Relaxed structures: K2Au2ZrTe4

In K2Au2ZrTe4, every Zr atom was replaced by Ti, Sn or Hf. Each began in the structure of K2Au2ZrTe4, and the atoms and the lattice relaxed within its symmetry.

K2Au2ZrTe4 (C222), relaxed in HSE06 (VASP):
{"group": "C222", "cell": {"a": 6.149, "b": 15.089, "c": 6.384}, "sites": [["Au", "2a", 0, 0, 0], ["Au", "2b", 0, 0.5, 0], ["K", "4k", 0.25, 0.25, 0.2294], ["Te", "8l", 0.2499, 0.1128, 0.7373], ["Zr", "2c", 0, 0.5, 0.5]]}

K2Au2ZrTe4 (C222), relaxed in PBEsol (VASP):
{"group": "C222", "cell": {"a": 6.031, "b": 14.803, "c": 6.288}, "sites": [["Au", "2a", 0, 0, 0], ["Au", "2b", 0, 0.5, 0], ["K", "4k", 0.25, 0.25, 0.2261], ["Te", "8l", 0.2443, 0.1155, 0.7371], ["Zr", "2c", 0, 0.5, 0.5]]}

K2Au2ZrTe4 (C222), relaxed in r2SCAN (VASP):
{"group": "C222", "cell": {"a": 6.11, "b": 15.101, "c": 6.373}, "sites": [["Au", "2a", 0, 0, 0], ["Au", "2b", 0, 0.5, 0], ["K", "4k", 0.25, 0.25, 0.2283], ["Te", "8l", 0.2475, 0.1139, 0.7373], ["Zr", "2c", 0, 0.5, 0.5]]}

K2Au2ZrTe4 (C222), relaxed in LAK (VASP):
{"group": "C222", "cell": {"a": 6.298, "b": 15.24, "c": 6.465}, "sites": [["Au", "2a", 0, 0, 0], ["Au", "2b", 0, 0.5, 0], ["K", "4k", 0.25, 0.25, 0.2288], ["Te", "8l", 0.2488, 0.3859, 0.736], ["Zr", "2c", 0, 0.5, 0.5]]}

K2Au2TiTe4 (C222), relaxed in PBEsol (VASP):
{"group": "C222", "cell": {"a": 6.111, "b": 14.305, "c": 6.136}, "sites": [["Au", "2a", 0, 0, 0], ["Au", "2b", 0, 0.5, 0], ["K", "4k", 0.25, 0.25, 0.2206], ["Te", "8l", 0.2467, 0.1121, 0.7223], ["Ti", "2c", 0, 0.5, 0.5]]}

K2Au2TiTe4 (C222), relaxed in r2SCAN (VASP):
{"group": "C222", "cell": {"a": 6.192, "b": 14.617, "c": 6.217}, "sites": [["Au", "2a", 0, 0, 0], ["Au", "2b", 0, 0.5, 0], ["K", "4k", 0.25, 0.25, 0.2242], ["Te", "8l", 0.2492, 0.3895, 0.7238], ["Ti", "2c", 0, 0.5, 0.5]]}

K2Au2SnTe4 (C222), unstable to distortion according to a learned potential, relaxed in PBEsol (VASP):
{"group": "C222", "cell": {"a": 5.929, "b": 14.579, "c": 6.53}, "sites": [["Au", "2a", 0, 0, 0], ["Au", "2b", 0, 0.5, 0], ["K", "4k", 0.25, 0.25, 0.2394], ["Sn", "2c", 0, 0.5, 0.5], ["Te", "8l", 0.2416, 0.1191, 0.7413]]}

K2Au2SnTe4 (C222), unstable to distortion according to a learned potential, relaxed in r2SCAN (VASP):
{"group": "C222", "cell": {"a": 5.799, "b": 15.083, "c": 6.858}, "sites": [["Au", "2a", 0, 0, 0], ["Au", "2b", 0, 0.5, 0], ["K", "4k", 0.25, 0.25, 0.247], ["Sn", "2c", 0, 0.5, 0.5], ["Te", "8l", 0.246, 0.1138, 0.7383]]}

K2Au2HfTe4 (C222), unstable to distortion according to a learned potential, relaxed in PBEsol (VASP) (doubtful: two programs disagree under PBEsol):
{"group": "C222", "cell": {"a": 6.034, "b": 14.813, "c": 6.234}, "sites": [["Au", "2a", 0, 0, 0], ["Au", "2b", 0, 0.5, 0], ["Hf", "2c", 0, 0.5, 0.5], ["K", "4k", 0.25, 0.25, 0.2254], ["Te", "8l", 0.2441, 0.1151, 0.7334]]}

K2Au2HfTe4 (C222), unstable to distortion according to a learned potential, relaxed in r2SCAN (VASP) (doubtful: two programs disagree under PBEsol):
{"group": "C222", "cell": {"a": 6.123, "b": 15.076, "c": 6.311}, "sites": [["Au", "2a", 0, 0, 0], ["Au", "2b", 0, 0.5, 0], ["Hf", "2c", 0, 0.5, 0.5], ["K", "4k", 0.25, 0.25, 0.2277], ["Te", "8l", 0.2477, 0.1134, 0.7333]]}

K2Au2HfTe4 (C222), unstable to distortion according to a learned potential, relaxed in LAK (VASP):
{"group": "C222", "cell": {"a": 6.315, "b": 15.217, "c": 6.402}, "sites": [["Au", "2a", 0, 0, 0], ["Au", "2b", 0, 0.5, 0], ["Hf", "2c", 0, 0.5, 0.5], ["K", "4k", 0.25, 0.25, 0.2284], ["Te", "8l", 0.2482, 0.3863, 0.732]]}
